Relaxed structures from a DFT study of H2O adsorbed on bare RuAl(110)

They can include metastable forms and reference structures, such as a clean host or a free molecule. Learned potentials proposed many of the starting structures, and made any amorphous part.

A slab (Al32H2ORu32), relaxed in r2SCAN+rVV10 with the first 32 atoms held:
67
Lattice="11.9071 0 0 -5.9535 8.4196 0 0 0 23" pbc="T T F"
Al 1.488 0 5
Al 4.465 0 5
Al 7.442 0 5
Al 10.419 0 5
Ru 0 2.105 5
Ru 2.977 2.105 5
Ru 5.954 2.105 5
Ru 8.93 2.105 5
Al -1.488 4.21 5
Al 1.488 4.21 5
Al 4.465 4.21 5
Al 7.442 4.21 5
Ru -2.977 6.315 5
Ru 0 6.315 5
Ru 2.977 6.315 5
Ru 5.954 6.315 5
Ru 0 0 7.105
Ru 2.977 0 7.105
Ru 5.954 0 7.105
Ru 8.93 0 7.105
Al -1.488 2.105 7.105
Al 1.488 2.105 7.105
Al 4.465 2.105 7.105
Al 7.442 2.105 7.105
Ru -2.977 4.21 7.105
Ru 0 4.21 7.105
Ru 2.977 4.21 7.105
Ru 5.954 4.21 7.105
Al -4.465 6.315 7.105
Al -1.488 6.315 7.105
Al 1.488 6.315 7.105
Al 4.465 6.315 7.105
Al 1.484 0.004 9.187
Al 4.47 0.004 9.188
Ru -0.005 2.111 9.189
Ru 2.977 2.112 9.193
Ru 5.958 2.111 9.19
Ru 8.931 2.1 9.19
Al -1.499 4.21 9.186
Al 1.502 4.21 9.213
Al 4.451 4.21 9.213
Al 7.453 4.21 9.186
Ru -2.977 6.319 9.191
Ru -0.004 6.309 9.192
Ru 2.977 6.309 9.196
Ru 5.957 6.309 9.191
Al 1.484 8.416 9.188
Al 4.47 8.416 9.186
Ru 0 0 11.294
Ru 2.973 0.006 11.278
Ru 5.954 -0.001 11.291
Al 1.479 2.111 11.264
Al 4.472 2.106 11.267
Al 7.45 2.095 11.288
Al 10.414 2.099 11.286
Ru -2.976 4.211 11.301
Ru -0.03 4.211 11.272
Ru 5.984 4.205 11.272
Al -4.461 6.321 11.287
Al -1.496 6.325 11.289
Al 1.481 6.312 11.276
Al 4.476 6.307 11.273
Ru 2.981 8.413 11.276
Ru 2.977 4.209 11.392
O 2.976 4.273 13.695
H 2.198 3.773 13.968
H 3.742 3.755 13.972

A slab (Al32H2ORu32), relaxed in rev-vdW-DF2 with the first 32 atoms held:
67
Lattice="11.9714 0 0 -5.9857 8.465 0 0 0 23.1242" pbc="T T F"
Al 1.496 0 5.027
Al 4.489 0 5.027
Al 7.482 0 5.027
Al 10.475 0 5.027
Ru 0 2.116 5.027
Ru 2.993 2.116 5.027
Ru 5.986 2.116 5.027
Ru 8.978 2.116 5.027
Al -1.496 4.233 5.027
Al 1.496 4.233 5.027
Al 4.489 4.233 5.027
Al 7.482 4.233 5.027
Ru -2.993 6.349 5.027
Ru 0 6.349 5.027
Ru 2.993 6.349 5.027
Ru 5.986 6.349 5.027
Ru 0 0 7.143
Ru 2.993 0 7.143
Ru 5.986 0 7.143
Ru 8.978 0 7.143
Al -1.496 2.116 7.143
Al 1.496 2.116 7.143
Al 4.489 2.116 7.143
Al 7.482 2.116 7.143
Ru -2.993 4.233 7.143
Ru 0 4.233 7.143
Ru 2.993 4.233 7.143
Ru 5.986 4.233 7.143
Al -4.489 6.349 7.143
Al -1.496 6.349 7.143
Al 1.496 6.349 7.143
Al 4.489 6.349 7.143
Al 7.491 0 9.228
Al 10.466 0 9.228
Ru -0.004 2.11 9.241
Ru 2.993 2.11 9.244
Ru 5.989 2.111 9.24
Ru 8.979 2.12 9.24
Al -1.493 4.236 9.231
Al 1.492 4.229 9.23
Al 4.494 4.229 9.229
Al 7.478 4.236 9.23
Ru 2.993 6.345 9.239
Ru -2.993 6.357 9.241
Ru 0.004 6.355 9.239
Ru 5.981 6.354 9.238
Al 1.511 0 9.257
Al 4.475 0.001 9.257
Ru 8.979 0 11.338
Ru 11.942 -0.001 11.319
Ru -2.995 4.237 11.322
Ru 0 4.231 11.332
Ru 2.996 4.227 11.318
Ru 5.985 4.231 11.336
Al -1.489 6.348 11.346
Al 7.474 6.351 11.343
Ru 0.029 8.461 11.319
Al -1.503 2.124 11.372
Al 1.489 2.114 11.356
Al 4.498 2.111 11.354
Al 7.486 2.122 11.37
Al 1.503 6.339 11.371
Al 4.484 6.342 11.369
Ru -2.993 8.464 11.427
O 2.978 0.082 13.76
H -3.823 8.08 14.025
H -2.264 7.988 14.054

A slab (Al32H2ORu32), relaxed in vdW-DF2 with the first 32 atoms held:
67
Lattice="12.2309 0 0 -6.1155 8.6486 0 0 0 23.6256" pbc="T T F"
Al 1.528 0 5.136
Al 4.586 0 5.136
Al 7.644 0 5.136
Al 10.702 0 5.136
Ru 0 2.162 5.136
Ru 3.058 2.162 5.136
Ru 6.116 2.162 5.136
Ru 9.173 2.162 5.136
Al -1.529 4.324 5.136
Al 1.529 4.324 5.136
Al 4.586 4.324 5.136
Al 7.644 4.324 5.136
Ru -3.058 6.487 5.136
Ru 0 6.487 5.136
Ru 3.058 6.487 5.136
Ru 6.116 6.487 5.136
Ru 0 0 7.298
Ru 3.058 0 7.298
Ru 6.116 0 7.298
Ru 9.173 0 7.298
Al -1.528 2.162 7.298
Al 1.529 2.162 7.298
Al 4.586 2.162 7.298
Al 7.644 2.162 7.298
Ru -3.058 4.324 7.298
Ru 0 4.324 7.298
Ru 3.058 4.324 7.298
Ru 6.116 4.324 7.298
Al -4.586 6.487 7.298
Al -1.528 6.487 7.298
Al 1.529 6.487 7.298
Al 4.586 6.487 7.298
Al 7.652 0.001 9.428
Al 10.694 0 9.427
Ru -0.003 2.157 9.437
Ru 3.058 2.155 9.441
Ru 6.118 2.158 9.436
Ru 9.173 2.165 9.438
Al -1.526 4.328 9.43
Al 1.525 4.321 9.429
Al 4.591 4.322 9.428
Al 7.641 4.328 9.429
Ru -3.058 6.495 9.438
Ru 0.004 6.492 9.435
Ru 3.057 6.484 9.437
Ru 6.112 6.492 9.434
Al 1.545 0 9.457
Al 4.571 0.001 9.457
Ru 9.173 0.001 11.587
Ru 12.205 0 11.57
Al -1.534 2.171 11.613
Al 1.522 2.163 11.595
Al 4.594 2.16 11.594
Al 7.647 2.169 11.612
Ru -3.06 4.328 11.573
Ru 0.001 4.323 11.581
Ru 3.06 4.322 11.57
Ru 6.114 4.324 11.585
Al -1.522 6.485 11.588
Al 1.534 6.479 11.612
Al 4.582 6.481 11.61
Al 7.636 6.487 11.584
Ru 0.026 8.647 11.57
Ru -3.058 8.646 11.672
O 3.042 0.107 14.148
H -2.335 8.218 14.484
H -3.884 8.315 14.454

A slab (Al32H2ORu32), relaxed in RPBE with the first 32 atoms held:
67
Lattice="12.0857 0 0 -6.0428 8.5458 0 0 0 23.345" pbc="T T F"
Al 1.51 0 5.075
Al 4.532 0 5.075
Al 7.554 0 5.075
Al 10.575 0 5.075
Ru 0 2.137 5.075
Ru 3.022 2.137 5.075
Ru 6.043 2.137 5.075
Ru 9.064 2.137 5.075
Al -1.51 4.273 5.075
Al 1.51 4.273 5.075
Al 4.532 4.273 5.075
Al 7.554 4.273 5.075
Ru -3.022 6.41 5.075
Ru 0 6.41 5.075
Ru 3.022 6.41 5.075
Ru 6.043 6.41 5.075
Ru 0 0 7.212
Ru 3.022 0 7.212
Ru 6.043 0 7.212
Ru 9.064 0 7.212
Al -1.51 2.137 7.212
Al 1.51 2.137 7.212
Al 4.532 2.137 7.212
Al 7.554 2.137 7.212
Ru -3.022 4.273 7.212
Ru 0 4.273 7.212
Ru 3.022 4.273 7.212
Ru 6.043 4.273 7.212
Al -4.532 6.41 7.212
Al -1.51 6.41 7.212
Al 1.51 6.41 7.212
Al 4.532 6.41 7.212
Al 7.563 0.001 9.323
Al 10.565 0.001 9.322
Ru -0.003 2.13 9.323
Ru 3.021 2.133 9.327
Ru 6.046 2.131 9.322
Ru 9.064 2.141 9.322
Al -1.506 4.276 9.325
Al 1.506 4.271 9.324
Al 4.538 4.271 9.324
Al 7.548 4.276 9.325
Ru -3.021 6.414 9.325
Ru 0.003 6.417 9.322
Ru 3.021 6.405 9.322
Ru 6.039 6.416 9.32
Al 1.528 0 9.351
Al 4.515 0.001 9.351
Ru 12.058 0 11.432
Al 1.505 2.134 11.444
Al 4.539 2.132 11.442
Ru -3.024 4.277 11.437
Ru 0.001 4.272 11.448
Ru 3.023 4.269 11.435
Al -1.505 6.409 11.436
Al 7.546 6.413 11.433
Ru 0.025 8.544 11.432
Ru 3.022 -0.001 11.547
Ru 9.065 0.001 11.456
Al -1.516 2.145 11.456
Al 7.557 2.142 11.455
Ru 6.042 4.273 11.452
Al 1.516 6.403 11.455
Al 4.527 6.404 11.453
O 3.002 0.044 14.002
H -2.343 7.958 14.246
H -3.876 8.135 14.205
